Relaxed structures: Immm V3B4(001) on Cmcm V2B3(010)

1 cell of V3B4(001) on 1 of V2B3(010), with [100] along [001]; the film is strained by +0.0% and −0.1% in the plane and +0.1% along its normal. The learned potential PET-MAD placed the film on the substrate, for up to three pairs of terminations. DFT then relaxed up to 6 Å on each side of the interface, with the rest of the substrate held and the rest of the film rigid, and the same atoms of each slab alone.

The interface (20 B and 14 V atoms), relaxed in r2SCAN+rVV10:
34
Lattice="2.9681 0 0 0 3.0202 0 0 0 43.2" pbc="T T F"
V 0.743 1.508 6.849
B 2.229 3.015 7.359
B 0.743 3.02 8.328
V 2.226 1.511 9.235
B 0.742 3.019 10.061
B 2.226 0 10.918
V 0.742 1.51 11.78
B 2.226 0 12.643
B 0.742 0 13.583
V 2.226 1.51 14.245
V 0.742 0 15.89
B 2.226 1.51 16.552
B 0.742 1.51 17.492
V 2.226 0 18.356
B 0.742 1.51 19.214
B 2.226 1.51 20.078
V 0.742 0 20.933
B 2.226 1.51 21.801
B 0.742 1.51 22.738
V 2.226 0 23.396
V 0.742 1.511 25.043
B 2.227 0.001 25.707
B 0.742 0.001 26.64
V 2.227 1.511 27.502
B 0.743 0.001 28.367
B 2.227 0.001 29.297
V 0.743 1.511 29.967
V 2.227 0.001 31.609
B 0.743 1.511 32.28
B 2.226 1.509 33.212
V 0.742 0 34.043
B 2.227 1.509 34.943
B 0.745 1.505 35.909
V 2.228 3.019 36.428

The strained slab of Immm V3B4(001) alone (8 B and 6 V atoms), relaxed in r2SCAN+rVV10:
14
Lattice="2.9681 0 0 0 3.0202 0 0 0 25.6" pbc="T T F"
V 0.746 1.513 7.114
B 2.23 0.003 7.706
B 0.746 0.003 8.624
V 2.23 1.513 9.523
B 0.746 0.003 10.374
B 2.23 0.003 11.305
V 0.746 1.513 11.977
V 2.23 0.003 13.619
B 0.746 1.513 14.289
B 2.229 1.512 15.221
V 0.746 0.002 16.052
B 2.23 1.512 16.952
B 0.748 1.508 17.919
V 2.231 0.001 18.438
